Relaxed structures: Fm-3m Au(110) on I-42d MgSiAs2(101)

6 cells of Au(110) on 2 of MgSiAs2(101), with [1-10] along [010]; the film is strained by +1.5% and −1.1% in the plane and −0.1% along its normal. The learned potential PET-MAD placed the film on the substrate, for up to three pairs of terminations. DFT then relaxed up to 6 Å on each side of the interface, with the rest of the substrate held and the rest of the film rigid, and the same atoms of each slab alone.

The interface (40 As, 48 Au, 20 Mg and 20 Si atoms), relaxed in r2SCAN+rVV10:
128
Lattice="5.9008 0 0 0 12.1927 0 0 0 50.4" pbc="T T F"
As 3.879 5.137 6.884
Mg 3.267 7.622 7.703
As 4.473 9.982 7.881
Mg 0.896 1.239 7.971
As 1.822 3.892 8.009
Si 5.691 5.374 8.534
Si 2.836 11.668 8.473
As 1.031 7.398 9.018
As 4.349 1.261 9.195
Si 5.776 9.337 9.78
Si 3.106 3.167 9.924
As 1.506 10.967 10.356
As 4.457 4.982 10.48
Mg 2.785 6.966 11.091
Mg 0.028 0.725 11.235
As 1.72 2.644 11.783
As 4.617 8.751 11.792
Mg 0 4.532 12.475
Mg 2.95 10.628 12.475
As 4.426 0.419 13.307
As 1.475 6.516 13.307
Si 2.95 2.197 13.766
Si 0 8.294 13.766
As 4.213 4.079 14.411
As 1.262 10.175 14.411
Si 2.95 5.96 15.057
Si 0 12.056 15.057
As 1.475 1.641 15.516
As 4.426 7.738 15.516
Mg 0 3.625 16.348
Mg 2.95 9.722 16.348
As 1.688 5.507 16.993
As 4.638 11.603 16.993
Mg 2.95 1.291 17.639
Mg 0 7.388 17.639
As 4.426 3.275 18.471
As 1.475 9.372 18.471
Si 2.95 5.053 18.93
Si 0 11.15 18.93
As 1.262 0.838 19.575
As 4.213 6.934 19.575
Si 0 2.719 20.221
Si 2.95 8.815 20.221
As 1.475 4.497 20.68
As 4.426 10.594 20.68
Mg 2.95 0.385 21.512
Mg 0 6.481 21.512
As 4.638 2.266 22.157
As 1.688 8.362 22.157
Mg 2.95 4.147 22.802
Mg 0 10.243 22.802
As 1.475 0.035 23.634
As 4.426 6.131 23.634
Si 0 1.813 24.093
Si 2.95 7.909 24.093
As 1.262 3.694 24.739
As 4.213 9.79 24.739
Si 0 5.575 25.384
Si 2.95 11.671 25.384
As 4.426 1.257 25.844
As 1.475 7.353 25.844
Mg 2.95 3.241 26.675
Mg 0 9.337 26.675
As 4.643 5.138 27.337
As 1.671 11.214 27.343
Mg 5.868 0.887 27.971
Mg 2.905 6.983 28.003
As 1.45 2.897 28.699
As 4.41 8.973 28.772
Si 0.047 4.691 29.263
Si 2.929 10.696 29.283
As 4.156 0.431 29.916
As 1.205 6.595 29.97
Si 2.951 2.402 30.445
Si 5.718 8.397 30.632
As 4.31 4.268 30.904
As 1.488 10.026 31.098
Mg 0.053 12.08 31.672
Mg 2.944 6.342 31.896
As 1.274 2.356 32.06
Au 4.791 8.226 32.816
Au 1.962 8.657 33.23
Au 4.694 4.432 33.404
Au 1.696 4.415 33.503
Au 1.772 0.487 33.675
Au 4.571 0.489 33.776
Au 0.319 6.593 34.656
Au 3.201 6.58 34.675
Au 0.201 10.493 34.655
Au 3.194 10.56 34.882
Au 3.199 2.554 35.04
Au 0.188 2.507 35.071
Au 4.694 8.528 36.145
Au 1.709 8.573 36.231
Au 4.679 4.679 36.277
Au 1.721 4.63 36.39
Au 1.719 0.409 36.466
Au 4.681 0.414 36.514
Au 0.254 2.544 37.849
Au 3.205 2.549 37.833
Au 0.24 6.62 37.772
Au 3.213 6.629 37.768
Au 0.245 10.537 37.757
Au 3.207 10.541 37.793
Au 1.727 0.473 39.263
Au 4.678 0.473 39.263
Au 1.727 4.537 39.263
Au 4.678 4.537 39.263
Au 1.727 8.601 39.263
Au 4.678 8.601 39.263
Au 0.255 2.503 40.678
Au 3.205 2.503 40.678
Au 0.255 6.567 40.678
Au 3.205 6.567 40.678
Au 0.255 10.632 40.678
Au 3.205 10.632 40.678
Au 1.729 0.469 42.256
Au 4.679 0.469 42.256
Au 1.729 4.533 42.256
Au 4.679 4.533 42.256
Au 1.729 8.597 42.256
Au 4.679 8.597 42.256
Au 0.255 2.501 43.518
Au 3.205 2.501 43.518
Au 0.255 6.565 43.518
Au 3.205 6.565 43.518
Au 0.255 10.63 43.518
Au 3.205 10.63 43.518

The slab of I-42d MgSiAs2(101) alone (40 As, 20 Mg and 20 Si atoms), relaxed in r2SCAN+rVV10:
80
Lattice="5.9008 0 0 0 12.1927 0 0 0 38.4" pbc="T T F"
As 3.879 5.137 6.513
Mg 3.267 7.622 7.331
As 4.473 9.982 7.51
Mg 0.896 1.239 7.6
As 1.822 3.892 7.638
Si 2.836 11.668 8.102
Si 5.691 5.374 8.162
As 1.031 7.398 8.647
As 4.349 1.261 8.824
Si 5.776 9.337 9.409
Si 3.106 3.167 9.553
As 1.506 10.967 9.984
As 4.457 4.982 10.108
Mg 2.785 6.966 10.719
Mg 0.028 0.725 10.864
As 1.72 2.644 11.412
As 4.617 8.751 11.421
Mg 0 4.532 12.104
Mg 2.95 10.628 12.104
As 4.426 0.419 12.935
As 1.475 6.516 12.935
Si 2.95 2.197 13.395
Si 0 8.294 13.395
As 4.213 4.079 14.04
As 1.262 10.175 14.04
Si 2.95 5.96 14.686
Si 0 12.056 14.686
As 1.475 1.641 15.145
As 4.426 7.738 15.145
Mg 0 3.625 15.977
Mg 2.95 9.722 15.977
As 1.688 5.507 16.622
As 4.638 11.603 16.622
Mg 2.95 1.291 17.268
Mg 0 7.388 17.268
As 4.426 3.275 18.099
As 1.475 9.372 18.099
Si 2.95 5.053 18.558
Si 0 11.15 18.558
As 1.262 0.838 19.204
As 4.213 6.934 19.204
Si 0 2.719 19.849
Si 2.95 8.815 19.849
As 1.475 4.497 20.309
As 4.426 10.594 20.309
Mg 2.95 0.385 21.14
Mg 0 6.481 21.14
As 4.638 2.266 21.786
As 1.688 8.362 21.786
Mg 2.95 4.147 22.431
Mg 0 10.243 22.431
As 1.475 0.035 23.263
As 4.426 6.131 23.263
Si 0 1.813 23.722
Si 2.95 7.909 23.722
As 1.262 3.694 24.368
As 4.213 9.79 24.368
Si 0 5.575 25.013
Si 2.95 11.671 25.013
As 4.426 1.257 25.473
As 1.475 7.353 25.473
Mg 2.95 3.241 26.304
Mg 0 9.337 26.304
As 4.667 5.135 27.001
As 1.667 11.209 26.994
Mg 2.974 7.068 27.547
Mg 5.722 0.786 27.693
As 1.49 2.789 28.279
As 4.459 9.026 28.415
Si 0.169 4.611 28.841
Si 2.808 10.614 29.009
As 1.417 6.499 29.584
As 3.969 0.363 29.778
Si 2.724 2.376 30.212
Si 5.767 8.263 30.3
As 4.773 3.857 30.749
Mg 3.803 6.536 30.889
As 1.496 9.959 30.9
Mg 0.275 0.095 31.116
As 0.906 2.597 31.861

The strained slab of Fm-3m Au(110) alone (48 Au atoms), relaxed in r2SCAN+rVV10:
48
Lattice="5.9008 0 0 0 12.1927 0 0 0 23.04" pbc="T T F"
Au 1.73 0.471 6.574
Au 4.679 0.471 6.574
Au 1.729 4.535 6.577
Au 4.678 4.535 6.576
Au 1.728 8.6 6.575
Au 4.681 8.6 6.575
Au 0.252 2.502 7.825
Au 3.203 2.502 7.826
Au 0.252 6.566 7.825
Au 3.203 6.568 7.825
Au 0.254 10.632 7.826
Au 3.203 10.631 7.824
Au 1.72 0.468 9.393
Au 4.671 0.468 9.393
Au 1.721 4.533 9.394
Au 4.672 4.532 9.394
Au 1.723 8.597 9.393
Au 4.673 8.597 9.393
Au 0.243 2.499 10.794
Au 3.193 2.499 10.794
Au 0.244 6.564 10.794
Au 3.194 6.564 10.794
Au 0.243 10.627 10.795
Au 3.194 10.628 10.794
Au 1.716 0.466 12.264
Au 4.667 0.466 12.264
Au 1.716 4.53 12.264
Au 4.667 4.53 12.264
Au 1.716 8.594 12.264
Au 4.667 8.594 12.264
Au 0.243 2.496 13.679
Au 3.194 2.496 13.679
Au 0.243 6.56 13.679
Au 3.194 6.56 13.679
Au 0.243 10.625 13.679
Au 3.194 10.625 13.679
Au 1.718 0.462 15.257
Au 4.668 0.462 15.257
Au 1.718 4.526 15.257
Au 4.668 4.526 15.257
Au 1.718 8.59 15.257
Au 4.668 8.59 15.257
Au 0.244 2.494 16.518
Au 3.194 2.494 16.518
Au 0.244 6.558 16.518
Au 3.194 6.558 16.518
Au 0.244 10.623 16.518
Au 3.194 10.623 16.518

The interface (40 As, 48 Au, 20 Mg and 20 Si atoms), relaxed in r2SCAN+rVV10:
128
Lattice="5.9008 0 0 0 12.1927 0 0 0 50.4" pbc="T T F"
As 1.973 11.892 6.808
Mg 0.703 9.879 7.648
Mg 0.472 1.369 8.083
As 1.628 3.747 8.39
As 4.248 9.484 8.581
Si 2.984 11.473 8.849
As 1.258 7.453 9.344
Si 0.31 5.349 9.419
As 4.251 1.155 9.609
Si 3 3.054 10.203
Si 5.794 9.175 10.327
As 4.375 4.934 10.718
As 1.496 10.916 10.685
Mg 2.864 6.967 11.422
Mg 0.037 0.71 11.568
As 1.713 2.647 12.16
As 4.6 8.711 12.257
Mg 0 4.532 12.833
Mg 2.95 10.628 12.833
As 4.426 0.419 13.664
As 1.475 6.516 13.664
Si 2.95 2.197 14.124
Si 0 8.294 14.124
As 4.213 4.079 14.769
As 1.262 10.175 14.769
Si 2.95 5.96 15.414
Si 0 12.056 15.414
As 1.475 1.641 15.874
As 4.426 7.738 15.874
Mg 0 3.625 16.705
Mg 2.95 9.722 16.705
As 1.688 5.507 17.351
As 4.638 11.603 17.351
Mg 2.95 1.291 17.996
Mg 0 7.388 17.996
As 4.426 3.275 18.828
As 1.475 9.372 18.828
Si 2.95 5.053 19.287
Si 0 11.15 19.287
As 1.262 0.838 19.933
As 4.213 6.934 19.933
Si 0 2.719 20.578
Si 2.95 8.815 20.578
As 1.475 4.497 21.038
As 4.426 10.594 21.038
Mg 2.95 0.385 21.869
Mg 0 6.481 21.869
As 4.638 2.266 22.515
As 1.688 8.362 22.515
Mg 2.95 4.147 23.16
Mg 0 10.243 23.16
As 1.475 0.035 23.992
As 4.426 6.131 23.992
Si 0 1.813 24.451
Si 2.95 7.909 24.451
As 1.262 3.694 25.096
As 4.213 9.79 25.096
Si 0 5.575 25.742
Si 2.95 11.671 25.742
As 4.426 1.257 26.201
As 1.475 7.353 26.201
Mg 2.95 3.241 27.033
Mg 0 9.337 27.033
As 4.512 5.208 27.566
As 1.708 11.247 27.707
Mg 3.026 7.205 28.326
Mg 5.875 0.919 28.368
As 1.428 2.956 29.129
As 4.492 9.165 29.268
Si 5.82 4.736 29.412
Si 2.998 10.947 29.67
As 1.217 6.569 30.064
As 4.138 0.72 30.342
Si 0.057 8.45 31.009
Si 2.721 2.527 31.067
As 4.449 4.221 31.311
As 1.437 10.421 31.382
As 3.585 6.517 31.666
Au 0.002 0.345 32.102
Mg 0.995 4.955 32.373
Au 5.396 7.586 33.163
Au 2.086 2.577 33.351
Au 5.125 2.67 33.445
Mg 5.117 10.548 33.641
Au 2.362 10.697 33.656
Au 2.344 6.74 33.824
Au 0.715 0.565 34.832
Au 3.723 0.637 34.857
Au 3.711 4.592 34.973
Au 0.7 4.725 35.009
Au 0.816 8.813 35.159
Au 3.746 8.774 35.159
Au 2.189 2.637 36.349
Au 5.172 2.638 36.4
Au 5.134 6.686 36.41
Au 2.262 10.911 36.493
Au 5.199 10.867 36.484
Au 2.202 6.71 36.575
Au 0.744 0.698 37.892
Au 3.699 0.707 37.907
Au 0.713 4.684 37.924
Au 3.682 4.679 37.904
Au 0.726 8.796 37.964
Au 3.697 8.801 37.968
Au 2.207 2.697 39.376
Au 5.158 2.697 39.376
Au 2.207 6.761 39.376
Au 5.158 6.761 39.376
Au 2.207 10.826 39.376
Au 5.158 10.826 39.376
Au 0.734 0.663 40.791
Au 3.685 0.663 40.791
Au 0.734 4.727 40.791
Au 3.685 4.727 40.791
Au 0.734 8.791 40.791
Au 3.685 8.791 40.791
Au 2.209 2.693 42.369
Au 5.159 2.693 42.369
Au 2.209 6.757 42.369
Au 5.159 6.757 42.369
Au 2.209 10.821 42.369
Au 5.159 10.821 42.369
Au 0.735 0.661 43.631
Au 3.685 0.661 43.631
Au 0.735 4.725 43.631
Au 3.685 4.725 43.631
Au 0.735 8.789 43.631
Au 3.685 8.789 43.631

The slab of I-42d MgSiAs2(101) alone (40 As, 20 Mg and 20 Si atoms), relaxed in r2SCAN+rVV10:
80
Lattice="5.9008 0 0 0 12.1927 0 0 0 40.32" pbc="T T F"
As 1.973 11.892 7.042
Mg 0.703 9.879 7.882
Mg 0.472 1.369 8.316
As 1.628 3.747 8.624
As 4.248 9.484 8.815
Si 2.984 11.473 9.082
As 1.258 7.453 9.577
Si 0.31 5.349 9.652
As 4.251 1.155 9.842
Si 3 3.054 10.437
Si 5.794 9.175 10.56
As 1.496 10.916 10.919
As 4.375 4.934 10.952
Mg 2.864 6.967 11.656
Mg 0.037 0.71 11.802
As 1.713 2.647 12.393
As 4.6 8.711 12.49
Mg 0 4.532 13.066
Mg 2.95 10.628 13.066
As 4.426 0.419 13.898
As 1.475 6.516 13.898
Si 2.95 2.197 14.357
Si 0 8.294 14.357
As 4.213 4.079 15.003
As 1.262 10.175 15.003
Si 2.95 5.96 15.648
Si 0 12.056 15.648
As 1.475 1.641 16.107
As 4.426 7.738 16.107
Mg 0 3.625 16.939
Mg 2.95 9.722 16.939
As 1.688 5.507 17.584
As 4.638 11.603 17.584
Mg 2.95 1.291 18.23
Mg 0 7.388 18.23
As 4.426 3.275 19.062
As 1.475 9.372 19.062
Si 2.95 5.053 19.521
Si 0 11.15 19.521
As 1.262 0.838 20.166
As 4.213 6.934 20.166
Si 0 2.719 20.812
Si 2.95 8.815 20.812
As 1.475 4.497 21.271
As 4.426 10.594 21.271
Mg 2.95 0.385 22.103
Mg 0 6.481 22.103
As 4.638 2.266 22.748
As 1.688 8.362 22.748
Mg 2.95 4.147 23.394
Mg 0 10.243 23.394
As 1.475 0.035 24.225
As 4.426 6.131 24.225
Si 0 1.813 24.685
Si 2.95 7.909 24.685
As 1.262 3.694 25.33
As 4.213 9.79 25.33
Si 0 5.575 25.976
Si 2.95 11.671 25.976
As 4.426 1.257 26.435
As 1.475 7.353 26.435
Mg 2.95 3.241 27.267
Mg 0 9.337 27.267
As 4.659 5.132 27.939
As 1.671 11.238 27.868
Mg 2.973 7.05 28.529
Mg 5.819 0.794 28.658
As 1.388 2.858 29.384
As 4.428 9.031 29.398
Si 2.883 10.811 29.815
Si 0.041 4.754 29.89
As 1.321 6.623 30.511
Si 3.26 2.452 30.61
As 4.218 0.371 30.743
Si 0.01 8.497 31.216
As 1.274 10.5 31.518
As 4.601 4.004 31.691
Mg 3.417 6.327 32.052
Mg 3.427 9.807 32.66
As 4.995 7.976 33.291
